Relaxed point defects in TeS15Cd16 (Im-3m)

Each is one defect in a periodic cell, named by the atoms that it adds and removes. Nearby atoms may have rearranged, and its site needn't be the most stable one. Unless it was free, the lattice is the bulk crystal's, which may come from another functional.

One Cd vacancy (Cd31S30Te2), relaxed in r2SCAN+rVV10:
63
Lattice="0 0 -10.9432 0 10.9432 0 10.9432 0 0" pbc="T T T"
Cd 7.969 0 -10.925
S 8.306 2.6 -10.942
Cd 5.464 2.685 -10.938
Cd 2.766 5.472 -10.933
S 5.691 5.472 -10.896
S 10.871 5.472 -10.931
Cd 5.464 8.259 -10.938
S 8.306 8.344 -10.942
Cd 5.366 0 -8.293
S 0.021 2.614 -8.279
Cd 2.738 2.694 -8.26
Cd 0.01 5.472 -8.263
Cd 5.444 5.472 -8.346
Cd 2.738 8.249 -8.26
S 0.021 8.33 -8.279
S 8.21 0 -8.199
S 5.472 2.653 -8.209
Cd 8.204 2.74 -8.218
S 8.284 5.472 -8.23
Cd 8.204 8.203 -8.218
S 5.472 8.29 -8.209
S 2.701 0 -8.125
S 2.673 5.472 -8.095
Cd 10.917 0 -8.026
Cd 2.665 0 -5.562
S 10.907 5.472 -5.574
Cd 8.147 0 -5.476
Cd 5.45 2.599 -5.467
S 8.231 2.673 -5.493
Cd 10.94 2.73 -5.497
Cd 2.6 5.472 -5.462
Te 5.504 5.472 -5.522
Cd 8.332 5.472 -5.473
Cd 10.94 8.213 -5.497
Cd 5.45 8.344 -5.467
S 8.231 8.27 -5.493
S 10.909 0 -5.39
S 2.69 2.651 -5.402
S 2.69 8.292 -5.402
S 5.368 0 -5.266
Cd 10.662 0 -2.84
S 10.897 2.835 -2.788
S 2.716 5.472 -2.834
Cd 10.917 5.472 -2.753
S 10.897 8.108 -2.788
S 8.123 0 -2.732
S 5.458 2.734 -2.697
Cd 2.707 2.774 -2.71
Cd 8.169 2.755 -2.742
S 8.174 5.472 -2.724
Cd 2.707 8.169 -2.71
S 5.458 8.209 -2.697
Cd 8.169 8.188 -2.742
Cd 5.374 0 -2.611
Cd 5.43 5.472 -2.587
S 2.511 0 -2.414
Te 1.106 0 -0.353
Cd 0.051 2.794 -0.062
Cd 0.051 8.149 -0.062
S 5.402 0 -0.014
S 2.823 3.013 -0.007
Cd 8.276 5.472 -0.006
S 2.823 7.93 -0.007
